Relaxed surfaces of Tl3TaTe4 (Pnma)

Miller indices refer to the conventional cell with roughly a = 10.1 Å, b = 11.6 Å, c = 10.1 Å. A slab's termination, or an adsorbate's site, needn't be the most stable one. Unless it was free, the lattice is the bulk crystal's, which may come from another functional.

A (011) slab (8 Ta, 32 Te and 24 Tl atoms), relaxed in r2SCAN+rVV10 with the first 24 atoms held:
64
Lattice="9.9874 0 0 0 15.4319 0 0 0 29.7367" pbc="T T F"
Tl 0.719 3.311 12.286
Tl 4.275 11.027 12.286
Ta 1.895 7.519 12.696
Ta 3.099 15.235 12.696
Tl 5.712 2.758 12.905
Tl 9.269 10.474 12.905
Te 9.543 6.762 13.542
Te 5.438 14.478 13.542
Tl 5.653 6.551 13.778
Tl 9.328 14.267 13.778
Te 1.745 0.916 14.619
Te 3.248 8.632 14.619
Te 8.242 2.52 15.118
Te 6.739 10.236 15.118
Tl 0.659 4.601 15.959
Tl 4.334 12.317 15.959
Te 4.549 4.39 16.195
Te 0.445 12.106 16.195
Tl 4.275 0.679 16.832
Tl 0.719 8.395 16.832
Ta 6.888 3.634 17.041
Ta 8.093 11.35 17.041
Tl 9.269 0.125 17.45
Tl 5.712 7.841 17.45
Te 6.824 1.56 7.417
Te 8.157 9.276 7.417
Tl 4.498 3.551 8.265
Tl 0.496 11.267 8.265
Te 0.43 3.708 8.715
Te 4.564 11.424 8.715
Ta 8.113 2.748 9.343
Ta 6.868 10.464 9.343
Tl 4.22 7.574 9.362
Tl 0.773 15.29 9.362
Tl 9.142 6.908 9.707
Tl 5.839 14.624 9.707
Te 6.678 4.735 10.252
Te 8.303 12.451 10.252
Te 3.254 1.504 10.704
Te 1.74 9.22 10.704
Te 8.31 1.021 11.311
Te 6.671 8.737 11.311
Te 3.265 5.486 11.839
Te 1.728 13.202 11.839
Te 8.259 5.666 17.897
Te 6.722 13.382 17.897
Te 1.677 2.416 18.426
Te 3.317 10.132 18.426
Te 6.734 1.932 19.033
Te 8.247 9.648 19.033
Te 1.684 6.418 19.485
Te 3.309 14.134 19.485
Tl 4.149 4.245 20.03
Tl 0.845 11.961 20.03
Ta 1.875 0.689 20.394
Tl 9.214 3.578 20.375
Ta 3.119 8.404 20.394
Tl 5.767 11.294 20.375
Te 5.424 7.445 21.022
Te 9.558 15.161 21.022
Tl 9.492 7.602 21.472
Tl 5.489 15.318 21.472
Te 3.164 1.876 22.32
Te 1.83 9.592 22.32

A (121) slab (12 Ta, 48 Te and 36 Tl atoms), relaxed in r2SCAN+rVV10 with the first 52 atoms held:
96
Lattice="14.3374 0 0 0.423 18.377 0 0 0 30.7744" pbc="T T F"
Tl 8.811 9.56 11.935
Te 13.083 16.698 11.917
Ta 2.405 3.853 12.144
Ta 9.082 3.481 12.443
Te 7.029 12.414 12.648
Te 11.117 12.474 12.599
Tl 10.024 17.944 12.581
Te 13.372 8.845 12.805
Te 11.526 2.788 12.999
Te 5.703 8.467 13.108
Te 8.634 5.935 13.181
Te 2.812 11.614 13.29
Te 0.966 5.557 13.484
Te 7.309 1.988 13.641
Te 3.22 1.927 13.69
Tl 4.737 14.835 13.708
Ta 5.256 10.921 13.846
Ta 11.933 10.549 14.145
Tl 5.526 4.842 14.353
Te 1.677 16.08 14.372
Tl 11.694 6.315 14.54
Tl 0.125 0.784 14.608
Te 8.346 15.702 14.676
Tl 1.255 9.234 15.2
Te 9.968 9.211 15.219
Tl 12.907 14.699 15.186
Tl 8.811 12.492 15.589
Tl 6.125 17.956 15.574
Te 11.75 17.98 15.556
Te 13.372 11.489 16.098
Tl 9.601 2.499 16.234
Tl 6.833 8.03 16.167
Tl 1.431 3.972 16.421
Te 5.703 11.11 16.402
Ta 9.785 16.642 16.63
Ta 2.124 16.269 16.928
Te 13.986 6.825 17.134
Te 3.737 6.886 17.085
Tl 2.644 12.356 17.066
Te 5.991 3.257 17.29
Te 4.568 15.577 17.484
Te 12.66 2.878 17.594
Te 1.254 0.347 17.666
Te 9.769 6.026 17.776
Te 8.346 18.346 17.97
Te 0.352 14.777 18.126
Tl 11.694 9.247 18.193
Te 10.6 14.716 18.175
Ta 12.213 5.333 18.331
Ta 4.553 4.961 18.63
Tl 12.907 17.631 18.839
Te 8.634 10.492 18.858
Tl 1.402 15.088 7.589
Te 14.388 17.877 8.129
Te 4.269 18.1 8.295
Te 6.641 14.43 8.363
Te 12.901 13.963 8.743
Te 10.188 17.486 9.032
Ta 12.566 16.473 9.372
Tl 11.715 1.782 9.684
Ta 5.077 16.076 9.651
Te 8.633 3.266 9.881
Tl 4.911 12.202 9.937
Te 0.897 2.931 10.241
Tl 7.476 6.192 10.257
Tl 5.478 1.645 10.56
Te 3.039 14.689 10.599
Tl 8.757 14.939 10.749
Tl 1.847 18.04 10.939
Te 4.382 5.147 11.022
Tl 13.13 5.127 11.197
Tl 14.146 13.634 11.704
Te 6.391 17.021 11.699
Tl 2.704 7.929 11.887
Tl 4.254 0.885 18.888
Te 0.989 10.17 19.076
Tl 7.572 13.557 19.071
Tl 8.164 3.686 19.577
Te 2.575 3.666 19.752
Tl 5.533 9.151 19.836
Tl 12.961 12.251 20.025
Tl 1.479 7.169 20.215
Te 4.342 12.501 20.175
Tl 13.819 2.622 20.518
Te 6.06 5.883 20.534
Tl 2.469 14.989 20.838
Te 12.662 5.547 20.893
Tl 9.58 7.032 21.09
Ta 2.303 11.115 21.124
Ta 9.152 10.718 21.402
Te 11.53 9.704 21.742
Te 8.816 13.227 22.032
Te 0.739 12.761 22.412
Te 3.111 9.091 22.48
Te 7.329 9.314 22.645
Tl 5.978 12.103 23.186

A (110) slab (8 Ta, 32 Te and 24 Tl atoms), relaxed in r2SCAN+rVV10 with the first 30 atoms held:
64
Lattice="10.2866 0 0 0 15.2341 0 0 0 30.9792" pbc="T T F"
Te 0.792 3.598 12.055
Tl 9.178 11.356 12.217
Tl 2.987 8.684 12.712
Te 5.492 14.648 12.787
Te 2.196 12.075 13.045
Ta 4.801 12.166 13.149
Tl 2.157 0.261 13.411
Tl 8.13 2.009 13.797
Ta 5.486 5.338 14.059
Te 8.091 5.429 14.163
Te 4.795 2.856 14.421
Tl 7.3 8.82 14.497
Tl 1.109 6.148 14.992
Te 9.494 13.906 15.154
Te 0.348 9.319 15.423
Te 5.492 11.459 15.556
Te 4.351 6.872 15.825
Tl 6.252 14.63 15.988
Tl 2.157 11.958 16.482
Te 9.938 2.688 16.558
Te 2.948 0.115 16.816
Ta 0.343 0.206 16.92
Tl 2.987 3.535 17.182
Tl 7.3 5.283 17.568
Ta 9.944 8.612 17.83
Te 7.339 8.703 17.934
Te 0.348 6.13 18.192
Tl 8.13 12.094 18.268
Tl 4.035 9.422 18.762
Te 5.936 1.946 18.925
Te 0.614 2.599 7.947
Te 9.641 6.986 7.947
Tl 1.332 14.796 7.999
Te 9.839 11.288 8.994
Tl 1.927 5.378 9.339
Te 2.985 8.792 9.318
Ta 0.373 8.843 9.427
Tl 2.723 11.893 9.684
Tl 7.202 14.133 10.103
Te 7.319 2.34 10.238
Ta 9.898 2.074 10.287
Tl 8.145 5.781 10.701
Te 0.065 14.788 10.854
Tl 4.063 2.881 11.312
Te 5.948 10.635 11.415
Te 4.836 6.007 11.624
Te 10.014 8.212 11.884
Te 4.871 12.566 19.095
Te 9.98 14.771 19.355
Te 0.804 10.143 19.564
Tl 9.206 2.663 19.668
Te 5.208 5.99 20.125
Tl 3.001 14.997 20.278
Te 2.176 3.204 20.741
Ta 4.754 3.47 20.692
Tl 2.059 6.645 20.876
Tl 7.866 8.885 21.295
Tl 7.07 0.166 21.64
Ta 5.516 11.935 21.552
Te 8.129 11.986 21.661
Te 4.696 9.49 21.985
Te 5.757 2.944 23.032
Tl 6.475 5.982 22.98
Te 4.498 13.792 23.032

A (100) slab (12 Ta, 48 Te and 36 Tl atoms), relaxed in r2SCAN+rVV10:
96
Lattice="10.2866 0 0 0 11.5035 0 0 0 46.1811" pbc="T T F"
Te 9.248 8.628 7.811
Tl 2.132 2.876 9.09
Tl 7.718 5.966 9.115
Tl 7.718 11.29 9.115
Te 4.431 0.785 9.732
Te 4.431 4.966 9.732
Te 2.847 8.628 9.807
Ta 0.282 8.628 10.038
Te 7.92 2.876 10.938
Ta 5.326 2.876 11.014
Te 9.879 6.493 11.405
Te 9.879 10.763 11.405
Tl 2.916 6.393 12.309
Tl 2.916 10.862 12.309
Tl 1.041 2.876 12.603
Te 5.898 8.628 12.6
Te 4.353 2.876 13.445
Tl 7.185 0.63 13.738
Tl 7.185 5.121 13.738
Tl 9.111 8.628 13.817
Te 0.292 0.757 14.877
Te 0.292 4.995 14.877
Te 2.208 8.628 14.909
Ta 4.822 8.628 14.968
Ta 9.898 2.876 16.229
Te 5.537 6.519 16.318
Te 5.537 10.736 16.318
Te 7.295 2.876 16.379
Tl 3.997 2.876 17.438
Tl 2.2 6.295 17.354
Tl 2.2 10.96 17.354
Te 9.503 8.628 17.658
Te 0.758 2.876 18.56
Tl 6.258 8.628 18.744
Tl 8.128 0.524 18.821
Tl 8.128 5.227 18.821
Te 4.788 0.762 19.829
Te 4.788 4.99 19.829
Te 2.952 8.628 19.84
Ta 0.347 8.628 19.996
Ta 5.473 2.876 21.184
Te 8.076 2.876 21.337
Te 9.945 6.515 21.349
Te 9.945 10.741 21.349
Tl 1.098 2.876 22.428
Tl 2.992 6.285 22.37
Tl 2.992 10.97 22.37
Te 5.941 8.628 22.653
Te 4.346 2.876 23.528
Tl 7.295 0.533 23.811
Tl 7.295 5.219 23.811
Tl 9.188 8.628 23.753
Te 0.341 0.763 24.833
Te 0.341 4.989 24.833
Te 2.211 8.628 24.844
Ta 4.813 8.628 24.997
Ta 9.939 2.876 26.185
Te 7.335 2.876 26.341
Te 5.498 6.514 26.352
Te 5.498 10.742 26.352
Tl 4.029 2.876 27.437
Tl 2.158 6.276 27.36
Tl 2.158 10.979 27.36
Te 9.529 8.628 27.621
Te 0.784 2.876 28.523
Tl 6.29 8.628 28.744
Tl 8.086 0.544 28.827
Tl 8.086 5.208 28.827
Te 2.991 8.628 29.802
Te 4.75 0.767 29.863
Te 4.75 4.985 29.863
Ta 0.389 8.628 29.952
Ta 5.464 2.876 31.213
Te 8.079 2.876 31.272
Te 9.994 6.509 31.305
Te 9.994 10.747 31.305
Tl 1.175 2.876 32.364
Tl 3.102 6.382 32.443
Tl 3.102 10.873 32.443
Te 5.934 8.628 32.736
Te 4.389 2.876 33.582
Tl 9.245 8.628 33.578
Tl 7.37 0.642 33.872
Tl 7.37 5.11 33.872
Te 0.407 0.741 34.776
Te 0.407 5.011 34.776
Te 2.367 8.628 35.244
Ta 4.961 8.628 35.167
Ta 10.004 2.876 36.144
Te 7.44 2.876 36.375
Te 5.855 6.537 36.449
Te 5.855 10.718 36.449
Tl 2.568 0.214 37.066
Tl 2.568 5.538 37.066
Tl 8.155 8.628 37.092
Te 1.038 2.876 38.371

A (113) slab (16 Ta, 64 Te and 48 Tl atoms), relaxed in r2SCAN+rVV10 with the first 88 atoms held:
128
Lattice="15.2341 0 0 4.4089 24.8535 0 0 0 31.3769" pbc="T T F"
Tl 17.37 16.764 11.778
Te 4.294 5.986 11.898
Te 14.817 22.845 11.912
Tl 16.108 5.669 12.085
Ta 7.477 10.091 12.067
Te 8.185 24.167 12.076
Tl 8.947 17.745 12.244
Te 9.011 12.169 12.369
Te 5.528 17.395 12.36
Ta 8.892 21.69 12.443
Te 4.995 10.707 12.546
Tl 14.835 19.617 12.544
Tl 6.947 0.021 12.59
Te 16.787 8.931 12.588
Ta 17.299 22.801 12.691
Te 1.02 2.242 12.774
Te 12.771 7.469 12.765
Tl 12.834 1.893 12.89
Tl 5.674 13.969 13.049
Ta 14.305 9.547 13.067
Te 18.006 20.325 13.058
Te 17.488 13.652 13.236
Te 11.374 21.646 13.222
Tl 4.411 2.874 13.356
Tl 10.221 4.664 13.693
Te 8.184 8.186 13.692
Te 12.285 17.074 14.048
Tl 14.097 13.675 14.095
Te 7.358 20.552 14.208
Tl 5.547 23.951 14.161
Te 7.05 4.586 14.563
Tl 5.013 8.108 14.563
Tl 10.823 9.899 14.9
Te 8.269 15.98 15.033
Te 17.389 23.974 15.019
Ta 0.929 3.226 15.188
Te 16.871 17.301 15.198
Tl 13.969 23.657 15.206
Tl 2.4 10.88 15.366
Te 2.463 5.303 15.49
Te 14.214 10.53 15.482
Ta 17.578 14.825 15.565
Te 10.239 2.066 15.709
Te 13.682 3.841 15.667
Tl 8.287 12.752 15.666
Tl 4.808 18.009 15.711
Ta 10.751 15.936 15.812
Te 6.223 0.604 15.887
Te 14.115 20.231 15.895
Tl 10.696 19.881 16.011
Ta 7.757 2.681 16.189
Tl 14.36 7.103 16.171
Te 11.458 13.459 16.179
Te 4.826 14.781 16.344
Te 10.94 6.786 16.358
Tl 17.507 20.862 16.477
Te 1.637 1.321 16.813
Tl 8.082 22.653 16.814
Tl 7.549 6.81 17.216
Te 5.737 10.209 17.169
Te 16.045 13.686 17.329
Tl 14.233 17.085 17.282
Tl 13.7 1.243 17.684
Te 4.911 22.574 17.685
Tl 4.275 3.034 18.021
Te 10.841 17.109 18.14
Te 1.721 9.115 18.155
Te 10.324 10.436 18.319
Tl 7.422 16.792 18.328
Ta 14.025 21.214 18.31
Tl 11.086 4.014 18.487
Te 7.666 3.665 18.603
Te 15.558 23.292 18.612
Ta 11.031 7.959 18.686
Tl 1.739 5.886 18.787
Tl 13.495 11.143 18.833
Te 8.1 20.054 18.831
Te 11.543 21.83 18.789
Ta 4.203 9.071 18.934
Te 7.568 13.365 19.017
Te 4.085 18.592 19.008
Tl 4.148 13.016 19.132
Tl 7.812 0.238 19.292
Te 4.91 6.594 19.301
Ta 5.618 20.67 19.31
Te 13.513 7.915 19.465
Te 8.802 24.774 19.479
Tl 10.959 13.996 19.599
Tl 7.705 18.632 7.567
Te 5.514 6.066 7.864
Te 4.675 18.297 8.4
Te 1.633 4.511 8.98
Tl 7.367 12.889 9.275
Te 8.185 16.038 9.381
Tl 2.229 1.379 9.563
Ta 4.154 4.719 9.587
Te 7.563 9.167 9.613
Te 4.436 14.153 9.737
Tl 4.327 8.579 9.765
Ta 5.654 16.443 9.928
Te 5.225 2.383 9.985
Te 8.728 20.434 10.166
Tl 16.833 11.491 10.726
Tl 7.432 6.076 10.758
Tl 11.031 9.532 10.823
Tl 5.388 20.597 10.954
Te 18.955 23.868 11.039
Te 13.6 11.472 11.44
Te 14.73 19.288 19.937
Te 9.375 6.893 20.338
Tl 7.707 10.164 20.423
Tl 17.298 21.229 20.554
Tl 5.663 24.685 20.619
Tl 11.496 19.269 20.651
Te 4.367 10.326 21.211
Te 3.462 3.524 21.392
Ta 7.441 14.318 21.449
Te 8.659 16.607 21.64
Tl 8.768 22.182 21.612
Ta 4.533 1.188 21.79
Tl 6.457 4.528 21.814
Te 5.533 21.594 21.764
Te 4.911 14.723 21.996
Tl 5.729 17.871 22.101
Te 7.054 1.396 22.397
Te 8.42 12.463 22.977
Te 7.581 24.695 23.513
Tl 5.39 12.129 23.81
